Relaxed surfaces of IrCo4Pt4 (C2/m)

Miller indices refer to the conventional cell with roughly a = 4.6 Å, b = 8.0 Å, c = 6.7 Å, beta = 103.5°. A slab's termination, or an adsorbate's site, needn't be the most stable one. Unless it was free, the lattice is the bulk crystal's, which may come from another functional.

A (001) slab (8 Co, 2 Ir and 8 Pt atoms, net moment 21.1 μB), relaxed in r2SCAN:
18
Lattice="4.6245 0 0 2.2883 4.0187 0 0 0 25.1648" pbc="T T F"
Pt 2.327 1.264 7.167
Pt 4.663 2.622 7.167
Co 2.345 3.921 7.3
Ir 3.894 1.256 9.297
Co 1.638 2.622 9.303
Co 3.824 3.893 9.303
Pt 0.823 1.232 11.444
Co 3.123 2.583 11.405
Pt 5.435 3.913 11.444
Pt 1.611 2.536 13.721
Pt 3.912 3.874 13.721
Co 3.936 1.185 13.76
Co 0.797 1.146 15.862
Ir 3.164 2.512 15.868
Co 5.523 3.894 15.862
Co 2.377 3.866 17.864
Pt 2.396 1.146 17.997
Pt 4.732 2.504 17.997

A (001) slab with O added as an adsorbate (24 Co, 6 Ir, 1 O and 24 Pt atoms, net moment 63.5 μB), relaxed in r2SCAN with the first 27 atoms held:
55
Lattice="6.9128 4.0187 0 -0.0479 8.0374 0 0 0 25.1648" pbc="T T F"
Pt 0.039 2.622 5.917
Pt -0.009 5.283 5.917
Pt 4.615 5.283 5.917
Pt 2.327 6.641 5.917
Pt 2.279 9.301 5.917
Pt 4.615 10.66 5.917
Co 2.345 3.921 6.05
Co 0.009 7.939 6.05
Co 4.634 7.939 6.05
Ir 1.558 5.275 8.047
Ir 6.182 5.275 8.047
Ir 3.846 9.294 8.047
Co 1.638 2.622 8.053
Co 3.824 3.893 8.053
Co 3.926 6.64 8.053
Co 1.488 7.912 8.053
Co 6.112 7.912 8.053
Co 6.214 10.659 8.053
Pt 0.823 1.232 10.194
Co 3.123 2.583 10.155
Pt 0.81 3.913 10.194
Pt 5.435 3.913 10.194
Pt 3.112 5.251 10.194
Co 0.787 6.602 10.155
Co 5.411 6.602 10.155
Pt 3.098 7.932 10.194
Pt 5.4 9.27 10.194
Pt 1.613 2.545 12.471
Pt 3.916 3.877 12.483
Co 1.606 5.21 12.494
Co 6.23 5.213 12.517
Pt 3.902 6.564 12.468
Pt 1.582 7.906 12.465
Pt 6.204 7.901 12.471
Co 3.888 9.232 12.529
Pt 6.192 10.58 12.457
Co 0.812 1.154 14.621
Ir 3.15 2.526 14.639
Co 0.942 3.912 14.603
Co 5.539 3.904 14.598
Co 3.099 5.172 14.6
Ir 0.839 6.538 14.586
Ir 5.493 6.546 14.616
Co 3.173 7.954 14.615
Co 5.375 9.201 14.596
Co 0.044 7.866 16.597
Co 4.671 7.9 16.582
Co 2.452 3.93 16.732
Pt 0.076 5.201 16.718
Pt 4.696 5.183 16.721
Pt 2.411 6.541 16.7
Pt 4.724 10.564 16.725
Pt 0.062 2.523 16.798
Pt 2.397 9.145 16.881
O 1.753 2.745 17.964

A (001) slab with O added as an adsorbate (24 Co, 6 Ir, 1 O and 24 Pt atoms, net moment 63.4 μB), relaxed in r2SCAN with the first 27 atoms held:
55
Lattice="6.9128 4.0187 0 -0.0479 8.0374 0 0 0 25.1648" pbc="T T F"
Pt 0.039 2.622 5.917
Pt -0.009 5.283 5.917
Pt 4.615 5.283 5.917
Pt 2.327 6.641 5.917
Pt 2.279 9.301 5.917
Pt 4.615 10.66 5.917
Co 2.345 3.921 6.05
Co 0.009 7.939 6.05
Co 4.634 7.939 6.05
Ir 1.558 5.275 8.047
Ir 6.182 5.275 8.047
Ir 3.846 9.294 8.047
Co 1.638 2.622 8.053
Co 3.824 3.893 8.053
Co 3.926 6.64 8.053
Co 1.488 7.912 8.053
Co 6.112 7.912 8.053
Co 6.214 10.659 8.053
Pt 0.823 1.232 10.194
Co 3.123 2.583 10.155
Pt 0.81 3.913 10.194
Pt 5.435 3.913 10.194
Pt 3.112 5.251 10.194
Co 0.787 6.602 10.155
Co 5.411 6.602 10.155
Pt 3.098 7.932 10.194
Pt 5.4 9.27 10.194
Pt 1.604 2.541 12.456
Pt 3.899 3.877 12.484
Co 1.586 5.213 12.509
Co 6.213 5.21 12.521
Pt 3.895 6.557 12.484
Pt 1.567 7.893 12.461
Pt 6.192 7.901 12.461
Co 3.873 9.224 12.505
Pt 6.17 10.582 12.47
Co 0.778 1.163 14.581
Ir 3.113 2.487 14.62
Co 0.882 3.88 14.596
Co 5.528 3.915 14.612
Co 3.062 5.196 14.598
Ir 0.8 6.568 14.614
Ir 5.476 6.563 14.628
Co 3.144 7.932 14.629
Co 5.327 9.181 14.578
Co 2.37 3.91 16.581
Co 4.633 7.889 16.607
Pt 0.031 5.14 16.697
Pt 4.635 5.153 16.714
Pt 2.374 6.511 16.731
Co -0.027 7.776 16.708
Pt 4.661 10.535 16.713
Pt 2.389 9.213 16.846
Pt 0.04 2.536 16.862
O 0.719 0.935 17.943

A (001) slab with O added as an adsorbate (24 Co, 6 Ir, 1 O and 24 Pt atoms, net moment 64 μB), relaxed in r2SCAN with the first 27 atoms held:
55
Lattice="6.9128 4.0187 0 -0.0479 8.0374 0 0 0 25.1648" pbc="T T F"
Pt 0.039 2.622 5.917
Pt -0.009 5.283 5.917
Pt 4.615 5.283 5.917
Pt 2.327 6.641 5.917
Pt 2.279 9.301 5.917
Pt 4.615 10.66 5.917
Co 2.345 3.921 6.05
Co 0.009 7.939 6.05
Co 4.634 7.939 6.05
Ir 1.558 5.275 8.047
Ir 6.182 5.275 8.047
Ir 3.846 9.294 8.047
Co 1.638 2.622 8.053
Co 3.824 3.893 8.053
Co 3.926 6.64 8.053
Co 1.488 7.912 8.053
Co 6.112 7.912 8.053
Co 6.214 10.659 8.053
Pt 0.823 1.232 10.194
Co 3.123 2.583 10.155
Pt 0.81 3.913 10.194
Pt 5.435 3.913 10.194
Pt 3.112 5.251 10.194
Co 0.787 6.602 10.155
Co 5.411 6.602 10.155
Pt 3.098 7.932 10.194
Pt 5.4 9.27 10.194
Pt 1.611 2.538 12.481
Pt 3.91 3.875 12.481
Co 1.598 5.205 12.507
Co 6.224 5.204 12.499
Pt 3.896 6.562 12.472
Pt 1.574 7.898 12.457
Pt 6.196 7.899 12.472
Co 3.886 9.224 12.517
Pt 6.183 10.578 12.457
Co 0.828 1.146 14.627
Ir 3.168 2.505 14.626
Co 0.923 3.894 14.609
Co 5.508 3.866 14.627
Co 3.072 5.143 14.609
Ir 0.82 6.544 14.581
Ir 5.465 6.509 14.588
Co 3.163 7.944 14.616
Co 5.357 9.219 14.616
Co 0.033 7.899 16.603
Co 4.68 7.859 16.576
Pt 0.073 2.531 16.724
Co 2.316 3.971 16.689
Pt 0.04 5.2 16.7
Pt 4.677 5.208 16.724
Pt 2.375 6.557 16.7
Pt 2.313 9.152 16.87
Pt 4.728 10.556 16.87
O 3.012 2.774 17.912
